Relaxed surfaces of Ba4Be3SiO6N2 (C2/m)

Miller indices refer to the conventional cell with roughly a = 10.9 Å, b = 5.4 Å, c = 14.7 Å, beta = 90.3°. A slab's termination, or an adsorbate's site, needn't be the most stable one. Unless it was free, the lattice is the bulk crystal's, which may come from another functional.

A (100) slab (16 Ba, 12 Be, 8 N, 24 O and 4 Si atoms), relaxed in r2SCAN+rVV10:
64
Lattice="5.402 0 0 0 14.8138 0 0 0 24.9995" pbc="T T F"
Ba 2.701 4.407 8.003
Ba 0 14.54 8.019
Ba 2.701 11.43 8.103
Ba 0 7.202 8.231
N 0 4.477 8.48
N 0 11.954 8.617
O 2.701 14.382 8.625
O 2.701 6.94 8.683
O 1.332 1.979 8.777
O 4.07 1.979 8.777
O 1.353 9.361 8.964
O 4.049 9.361 8.964
Be 2.701 1.118 9.22
Si 0 2.932 9.201
Be 2.701 8.509 9.31
Be 0 10.218 9.295
Be 2.701 14.023 10.221
Be 0 4.955 10.338
Be 2.701 6.543 10.339
Si 0 12.288 10.296
O 1.339 5.762 10.799
O 4.063 5.762 10.799
O 1.328 13.232 10.778
O 4.074 13.232 10.778
O 2.701 0.735 10.86
N 0 3.25 10.882
O 2.701 8.076 10.977
N 0 10.778 11.059
Ba 2.701 3.461 11.388
Ba 0 0.735 11.646
Ba 0 8.075 11.562
Ba 2.701 10.58 11.61
Ba 0 4.404 13.389
Ba 2.701 6.909 13.437
Ba 2.701 14.25 13.354
Ba 0 11.523 13.612
N 2.701 4.207 13.941
O 0 6.908 14.022
N 2.701 11.735 14.117
O 0 14.249 14.14
O 1.373 1.753 14.221
O 4.029 1.753 14.221
O 1.362 9.223 14.2
O 4.04 9.223 14.2
Si 2.701 2.696 14.703
Be 0 8.442 14.661
Be 2.701 10.029 14.662
Be 0 0.961 14.779
Be 2.701 4.766 15.704
Be 0 6.475 15.689
Si 2.701 12.053 15.798
Be 0 13.866 15.78
O 1.348 5.624 16.036
O 4.054 5.624 16.036
O 1.369 13.006 16.222
O 4.033 13.006 16.222
O 0 8.044 16.316
O 0 0.602 16.374
N 2.701 3.031 16.383
N 2.701 10.507 16.52
Ba 2.701 7.783 16.768
Ba 0 3.555 16.896
Ba 2.701 0.444 16.981
Ba 0 10.577 16.996

A (10-1) slab (24 Ba, 18 Be, 12 N, 36 O and 6 Si atoms), relaxed in r2SCAN+rVV10:
96
Lattice="5.402 0 0 0 18.6521 0 0 0 28.4223" pbc="T T F"
O 1.378 17.306 8.136
O 4.024 17.306 8.136
Be 2.701 16.444 8.236
Be 0 6.99 8.304
O 1.316 7.815 8.276
O 4.086 7.815 8.276
Ba 0 10.034 8.46
Ba 2.701 1.128 8.645
Be 2.701 8.451 8.824
O 2.701 15.05 8.899
Si 0 17.874 8.922
O 0 5.581 8.981
N 0 0.889 9.209
Ba 2.701 5.675 9.287
N 2.701 10.133 9.274
Ba 0 14.885 9.383
Ba 2.701 12.67 10.239
Ba 0 3.372 10.433
N 0 17.161 10.494
O 2.701 2.901 10.716
O 0 12.289 10.69
N 2.701 7.825 10.775
Si 2.701 9.51 10.873
Be 0 0.302 10.957
Ba 0 7.449 11.14
Ba 2.701 17.17 11.061
O 1.344 0.681 11.815
O 4.058 0.681 11.815
O 1.369 10.071 11.768
O 4.033 10.071 11.768
Be 0 11.024 11.777
Be 2.701 1.609 11.864
Be 0 13.147 12.131
Be 2.701 3.825 12.169
O 1.371 14.116 12.206
O 4.031 14.116 12.206
O 1.342 4.731 12.328
O 4.06 4.731 12.328
Ba 0 16.683 13.124
Be 0 5.104 13.193
Ba 2.701 6.88 13.232
O 0 11.887 13.196
Si 2.701 14.563 13.161
O 2.701 2.5 13.261
N 2.701 16.225 13.528
Ba 0 2.047 13.71
N 0 6.949 13.735
Ba 2.701 11.356 13.824
Ba 0 9.409 14.598
Ba 2.701 0.066 14.712
N 2.701 13.816 14.688
N 0 4.54 14.894
O 2.701 8.878 15.226
Ba 0 13.885 15.19
Be 2.701 15.661 15.229
O 0 18.265 15.161
Ba 2.701 4.082 15.298
Si 0 6.201 15.261
O 1.359 16.034 16.094
O 4.043 16.034 16.094
O 1.33 6.649 16.216
O 4.072 6.649 16.216
Be 2.701 7.618 16.291
Be 0 16.94 16.253
Be 0 0.504 16.558
O 1.357 1.431 16.608
O 4.045 1.431 16.608
Be 2.701 9.741 16.645
O 1.332 10.694 16.654
O 4.07 10.694 16.654
Ba 2.701 13.316 17.282
Ba 0 3.595 17.361
Be 2.701 1.811 17.465
Si 0 11.255 17.549
N 0 12.94 17.647
O 2.701 8.476 17.733
O 0 17.864 17.706
N 2.701 3.604 17.928
Ba 2.701 17.393 17.989
Ba 0 8.095 18.184
Ba 2.701 5.88 19.039
N 0 10.632 19.148
Ba 0 15.09 19.136
N 2.701 1.224 19.213
O 2.701 15.184 19.442
Si 2.701 2.891 19.501
O 0 5.715 19.523
Be 0 12.314 19.599
Ba 0 0.985 19.777
Ba 2.701 10.731 19.962
O 1.385 12.95 20.147
O 4.017 12.95 20.147
Be 2.701 13.775 20.118
Be 0 4.321 20.187
O 1.323 3.459 20.286
O 4.079 3.459 20.286

A (001) slab (8 Ba, 6 Be, 4 N, 12 O and 2 Si atoms), relaxed in r2SCAN+rVV10:
32
Lattice="5.402 0 0 -2.701 5.4392 0 0 0 29.6293" pbc="T T F"
Ba 0 4.558 7.814
O 2.701 4.629 7.858
Be 0 0.49 8.681
O 1.361 0.99 9.278
O 4.041 0.99 9.278
Be 2.701 0.515 10.147
Ba 2.701 3.401 10.205
N 0 4.179 10.526
Ba 0 1.613 11.527
N 2.701 1.094 11.788
Si 0 4.855 12.097
O -1.326 4.377 13.041
O 1.326 4.377 13.041
Be 2.701 4.93 13.848
O 0 1.1 14.233
Ba 2.701 1.831 14.253
Ba 0 3.608 15.376
O 2.701 4.339 15.397
Be 0 0.51 15.781
O 1.375 1.063 16.588
O 4.027 1.063 16.588
Si 2.701 0.584 17.533
N 0 4.346 17.841
Ba 2.701 3.826 18.102
N 2.701 1.26 19.103
Ba 0 2.038 19.424
Be 0 4.924 19.482
O -1.34 4.45 20.351
O 1.34 4.45 20.351
Be 2.701 4.949 20.948
O 0 0.81 21.771
Ba 2.701 0.881 21.815

A (100) slab (24 Ba, 18 Be, 12 N, 36 O and 6 Si atoms), relaxed in r2SCAN+rVV10 with the first 38 atoms held:
96
Lattice="5.402 0 0 0 14.8138 0 0 0 30.436" pbc="T T F"
Ba 0 8.012 11.501
Ba 0 0.71 11.628
Ba 2.701 10.603 11.663
Ba 0 4.381 13.337
Ba 2.701 14.274 13.371
Ba 2.701 6.972 13.498
Ba 0 11.454 13.677
N 2.701 4.257 13.936
O 0 6.861 14.067
N 2.701 11.766 14.107
O 0 14.243 14.105
O 1.365 1.781 14.19
O 4.037 1.781 14.19
O 1.36 9.204 14.271
O 4.042 9.204 14.271
Be 0 0.959 14.734
Si 2.701 2.721 14.659
Be 0 8.4 14.71
Be 2.701 10.026 14.743
Be 2.701 4.788 15.693
Be 0 6.414 15.726
Be 0 13.855 15.702
Si 2.701 12.093 15.777
O 1.36 5.61 16.165
O 4.042 5.61 16.165
O 1.365 13.033 16.246
O 4.037 13.033 16.246
O 0 0.57 16.331
N 2.701 3.048 16.329
O 0 7.953 16.369
N 2.701 10.557 16.5
Ba 0 3.359 16.759
Ba 2.701 7.842 16.938
Ba 2.701 0.539 17.065
Ba 0 10.433 17.099
Ba 2.701 4.211 18.773
Ba 0 14.104 18.808
Ba 0 6.801 18.935
Ba 2.701 4.396 7.992
Ba 0 14.5 8.02
Ba 2.701 11.404 8.128
Ba 0 7.191 8.189
N 0 4.449 8.453
N 0 11.92 8.636
O 2.701 14.352 8.626
O 2.701 6.928 8.673
O 1.333 1.95 8.757
O 4.069 1.95 8.757
O 1.348 9.331 8.973
O 4.054 9.331 8.973
Be 2.701 1.093 9.206
Si 0 2.902 9.175
Be 2.701 8.49 9.323
Be 0 10.197 9.307
Be 2.701 14.002 10.224
Be 0 4.927 10.292
Be 2.701 6.521 10.33
Si 0 12.26 10.316
O 1.337 5.732 10.76
O 4.065 5.732 10.76
O 1.329 13.211 10.782
O 4.073 13.211 10.782
O 2.701 0.721 10.852
N 0 3.224 10.855
O 2.701 8.052 10.985
N 0 10.751 11.083
Ba 2.701 3.456 11.367
Ba 2.701 11.358 19.069
N 0 4.062 19.353
O 2.701 6.762 19.451
N 0 11.589 19.581
O 2.701 14.093 19.584
O 1.329 1.603 19.654
O 4.073 1.603 19.654
O 1.337 9.082 19.676
O 4.065 9.082 19.676
Si 0 2.553 20.12
Be 2.701 8.293 20.106
Be 0 9.887 20.144
Be 2.701 0.812 20.212
Be 0 4.617 21.129
Be 2.701 6.323 21.113
Be 2.701 13.721 21.23
Si 0 11.912 21.261
O 1.348 5.483 21.463
O 4.054 5.483 21.463
O 1.333 12.864 21.679
O 4.069 12.864 21.679
O 2.701 0.461 21.81
N 0 2.894 21.8
O 2.701 7.886 21.763
N 0 10.365 21.983
Ba 0 7.622 22.247
Ba 2.701 3.41 22.308
Ba 0 0.314 22.416
Ba 2.701 10.418 22.444
